Relaxed point defects in ThSiO4 (I41/a)

Each is one defect in a periodic cell, named by the atoms that it adds and removes. Nearby atoms may have rearranged, and its site needn't be the most stable one. Unless it was free, the lattice is the bulk crystal's, which may come from another functional.

N in place of one O atom (NO39Si10Th10, charge -1), loosely relaxed in r2SCAN:
60
Lattice="7.5027 2.5009 -5.7788 -2.5009 7.5027 -5.7788 7.5027 2.5009 5.7788" pbc="T T T"
N 5.658 9.927 -9.213
O 6.853 7.477 -8.108
O 8.212 10.028 -8.043
Th 5.023 8.783 -7.291
Si 7.502 6.252 -7.23
O 6.252 5.609 -6.379
O 3.73 6.901 -6.356
O 8.728 6.917 -6.358
O 6.243 3.148 -5.219
O 3.727 4.418 -5.19
O 8.735 4.419 -5.214
O 1.267 8.116 -5.204
O 6.285 8.106 -5.199
O 3.743 9.426 -5.188
O 8.765 9.418 -5.181
Th 5.016 6.261 -4.365
Si 7.523 3.714 -4.304
Si 2.49 3.762 -4.327
Th 9.984 6.235 -4.329
Th -0.058 6.281 -4.313
Si 2.508 8.755 -4.338
Si 7.518 8.762 -4.333
Th 10.059 11.273 -4.325
O 3.141 2.507 -3.484
O 6.865 5.016 -3.485
O 3.164 7.514 -3.478
O 8.166 7.522 -3.465
O 11.79 9.905 -3.454
O 6.849 9.987 -3.462
O 1.86 4.988 -3.436
O 0.655 2.505 -2.301
O 5.587 2.499 -2.295
O 4.363 4.999 -2.311
O 9.36 5.002 -2.286
O 5.651 7.512 -2.323
O 10.661 7.504 -2.313
O 9.342 9.987 -2.313
Si 10.005 8.749 -1.451
Si 5.004 8.755 -1.462
Th 2.522 1.242 -1.444
Si 4.988 3.756 -1.437
Si 10.02 3.759 -1.43
Th 2.507 6.251 -1.447
Th 7.501 6.269 -1.435
Th 12.494 6.258 -1.44
O 3.739 3.121 -0.574
O 6.25 4.389 -0.593
O 11.255 4.429 -0.564
O 3.771 8.108 -0.586
O 8.759 8.094 -0.601
O 6.247 9.413 -0.621
O 8.802 3.115 -0.537
O 3.761 5.559 0.555
O 8.745 5.621 0.591
O 6.202 6.894 0.564
Th 7.524 3.745 1.437
Si 4.982 6.222 1.437
O 4.342 2.481 2.314
O 5.661 4.987 2.289
O 6.838 2.486 3.456

N in place of one O atom (NO39Si10Th10, charge +1), loosely relaxed in r2SCAN:
60
Lattice="7.5027 2.5009 -5.7788 -2.5009 7.5027 -5.7788 7.5027 2.5009 5.7788" pbc="T T T"
N 5.944 10.08 -9.055
O 7.364 10.381 -8.566
O 6.961 7.537 -8.07
Si 7.535 6.25 -7.212
Th 5.023 8.703 -7.181
O 6.268 5.596 -6.375
O 3.728 6.851 -6.318
O 8.776 6.9 -6.343
O 1.267 8.08 -5.276
O 3.821 4.267 -5.214
O 8.799 4.448 -5.194
O 6.278 8.064 -5.199
O 8.744 9.375 -5.226
O 6.434 2.984 -5.084
O 3.757 9.325 -5.111
Th 0.122 6.131 -4.415
Th 4.958 6.248 -4.358
Si 2.543 3.687 -4.337
Si 7.603 3.799 -4.286
Th 9.979 6.302 -4.316
Si 2.433 8.752 -4.331
Si 7.498 8.76 -4.337
Th 10.023 11.234 -4.333
O 3.194 2.454 -3.474
O 1.97 4.949 -3.466
O 6.847 5.046 -3.512
O 6.84 9.996 -3.48
O 11.897 10.024 -3.452
O 2.89 7.49 -3.368
O 8.145 7.555 -3.43
O 5.527 7.539 -2.388
O 10.73 7.548 -2.352
O 0.682 2.517 -2.303
O 5.718 2.495 -2.307
O 4.415 4.999 -2.271
O 9.385 9.984 -2.329
O 9.234 5.243 -2.187
Th 12.506 6.243 -1.462
Th 7.356 6.318 -1.468
Si 10.022 8.737 -1.475
Th 2.519 1.242 -1.442
Si 5.043 3.716 -1.432
Si 9.798 3.922 -1.435
Th 2.584 6.195 -1.393
Si 4.978 8.769 -1.437
O 11.247 4.229 -0.795
O 3.78 3.099 -0.591
O 6.263 4.372 -0.55
O 8.804 8.048 -0.618
O 3.77 8.085 -0.558
O 6.287 9.326 -0.615
O 8.739 3.105 -0.52
O 3.785 5.621 0.59
O 8.783 5.586 0.59
O 6.243 6.881 0.596
Th 7.502 3.755 1.457
Si 5.013 6.254 1.484
O 4.282 2.509 2.282
O 5.671 5.023 2.341
O 6.825 2.518 3.512

N in place of one O atom (NO39Si10Th10, charge +3), loosely relaxed in r2SCAN:
60
Lattice="7.5027 2.5009 -5.7788 -2.5009 7.5027 -5.7788 7.5027 2.5009 5.7788" pbc="T T T"
O 7.824 9.951 -8.199
O 6.857 7.328 -8
Si 7.621 6.137 -7.189
Th 5.129 8.574 -7.109
O 3.861 6.763 -6.394
O 8.828 6.865 -6.352
O 6.564 5.315 -6.162
O 6.197 3.009 -5.337
O 3.773 4.342 -5.219
O 8.772 4.349 -5.189
O 1.264 8.078 -5.227
O 3.771 9.307 -5.189
O 6.3 8.006 -5.148
O 8.786 9.306 -5.136
Si 7.196 4.204 -4.808
Th 0.04 6.22 -4.44
Si 2.454 8.799 -4.358
Th 9.984 11.205 -4.411
Si 2.538 3.71 -4.332
Th 9.906 6.203 -4.311
Si 7.504 8.699 -4.268
Th 4.776 6.312 -4.203
O 6.7 5.23 -3.624
O 11.915 9.994 -3.552
O 1.872 5.012 -3.543
O 3.287 2.521 -3.445
N 7.512 2.847 -3.371
O 8.196 7.527 -3.373
O 2.988 7.585 -3.378
O 6.908 9.981 -3.446
O 6.439 2.708 -2.721
O 10.658 7.527 -2.405
O 0.782 2.465 -2.331
O 9.231 4.955 -2.318
O 5.646 7.557 -2.326
O 9.536 10.114 -2.276
O 4.192 5.192 -2.115
Th 2.582 1.242 -1.455
Si 9.872 3.72 -1.464
Th 12.426 6.211 -1.497
Th 7.472 6.28 -1.46
Th 2.245 6.382 -1.487
Si 10.055 8.753 -1.492
Si 4.967 8.748 -1.418
Si 4.678 4.391 -0.797
O 11.234 4.213 -0.7
O 6.266 4.4 -0.581
O 3.75 8.011 -0.565
O 8.793 8.143 -0.632
O 8.709 3.035 -0.54
O 3.831 3.053 -0.52
O 6.211 9.377 -0.528
O 4.049 5.406 0.453
O 8.83 5.532 0.572
O 6.345 6.862 0.593
Th 7.546 3.714 1.48
Si 5.13 6.237 1.486
O 4.294 2.536 2.264
O 5.733 5.018 2.388
O 6.811 2.479 3.49

N in place of one O atom (NO39Si10Th10, atomic moments summing to 0.7 μB), loosely relaxed in r2SCAN:
60
Lattice="7.5027 2.5009 -5.7788 -2.5009 7.5027 -5.7788 7.5027 2.5009 5.7788" pbc="T T T"
N 5.673 10.025 -9.224
O 6.855 7.476 -8.099
O 8.125 10.011 -8.101
Si 7.505 6.249 -7.223
Th 5.003 8.737 -7.208
O 6.256 5.603 -6.364
O 3.723 6.888 -6.356
O 8.738 6.924 -6.364
O 6.278 3.095 -5.198
O 3.754 4.385 -5.202
O 8.735 4.465 -5.232
O 1.252 8.104 -5.206
O 6.267 8.095 -5.192
O 3.735 9.403 -5.185
O 8.735 9.415 -5.202
Si 7.497 3.817 -4.364
Si 2.508 3.74 -4.34
Th 0.036 6.199 -4.347
Th 4.973 6.268 -4.333
Th 10.009 6.27 -4.336
Si 2.484 8.76 -4.332
Si 7.503 8.757 -4.33
Th 10.003 11.254 -4.339
O 3.148 2.496 -3.48
O 1.885 4.981 -3.461
O 6.828 5.054 -3.508
O 3.128 7.519 -3.464
O 8.168 7.528 -3.463
O 6.845 9.993 -3.468
O 11.873 10.028 -3.488
O 0.659 2.508 -2.304
O 5.622 2.494 -2.308
O 4.352 4.996 -2.304
O 9.316 4.964 -2.333
O 5.645 7.522 -2.318
O 10.667 7.507 -2.318
O 9.354 9.983 -2.329
Th 7.484 6.251 -1.464
Th 12.509 6.251 -1.461
Si 10 8.745 -1.463
Th 2.506 1.245 -1.445
Si 4.997 3.747 -1.447
Si 9.993 3.75 -1.448
Th 2.497 6.269 -1.443
Si 5 8.761 -1.447
O 3.753 3.112 -0.576
O 8.768 3.1 -0.564
O 6.247 4.391 -0.592
O 11.237 4.41 -0.599
O 3.758 8.113 -0.584
O 8.764 8.089 -0.605
O 6.244 9.41 -0.587
O 3.757 5.619 0.579
O 8.759 5.613 0.576
O 6.237 6.897 0.552
Th 7.503 3.76 1.445
Si 5.004 6.265 1.435
O 4.333 2.497 2.309
O 5.652 5.024 2.298
O 6.847 2.496 3.465

N in place of one O atom (NO39Si10Th10, charge +2, atomic moments summing to 0.7 μB), loosely relaxed in r2SCAN:
60
Lattice="7.5027 2.5009 -5.7788 -2.5009 7.5027 -5.7788 7.5027 2.5009 5.7788" pbc="T T T"
O 7.93 10.03 -8.216
O 6.963 7.464 -8.124
Si 7.556 6.199 -7.243
Th 5.113 8.522 -7.104
O 6.275 5.62 -6.394
O 8.785 6.857 -6.358
O 3.731 6.826 -6.322
O 6.213 3.11 -5.329
O 3.765 4.348 -5.225
O 8.73 4.346 -5.155
O 1.247 8.1 -5.224
O 3.756 9.348 -5.201
O 6.295 8.054 -5.115
O 8.803 9.307 -5.139
Si 7.327 3.921 -4.474
Th 0.036 6.235 -4.419
Si 2.463 8.793 -4.359
Th 10.021 11.224 -4.385
Si 2.532 3.72 -4.338
Th 9.906 6.214 -4.292
Th 4.845 6.261 -4.259
Si 7.526 8.719 -4.261
O 6.743 5.143 -3.578
O 1.893 5.025 -3.544
O 11.872 9.896 -3.525
O 3.262 2.53 -3.442
O 8.192 7.518 -3.379
O 3.042 7.574 -3.41
O 6.918 9.991 -3.432
N 7.658 2.62 -3.289
O 6.412 2.468 -2.723
O 10.656 7.542 -2.378
O 0.725 2.469 -2.316
O 9.27 4.987 -2.307
O 5.661 7.539 -2.32
O 9.461 10.093 -2.29
O 4.211 5.174 -2.142
Th 2.548 1.256 -1.459
Si 9.911 3.746 -1.452
Th 12.483 6.273 -1.482
Th 2.257 6.39 -1.501
Si 10.009 8.76 -1.48
Th 7.486 6.264 -1.443
Si 4.978 8.742 -1.432
Si 4.686 4.374 -0.821
O 11.247 4.27 -0.66
O 8.743 3.03 -0.555
O 6.268 4.41 -0.569
O 3.76 8.029 -0.565
O 8.751 8.126 -0.631
O 3.81 3.059 -0.534
O 6.202 9.398 -0.534
O 4.031 5.399 0.417
O 8.812 5.544 0.58
O 6.31 6.893 0.569
Th 7.555 3.685 1.449
Si 5.12 6.215 1.454
O 4.301 2.538 2.261
O 5.746 4.989 2.315
O 6.825 2.466 3.468
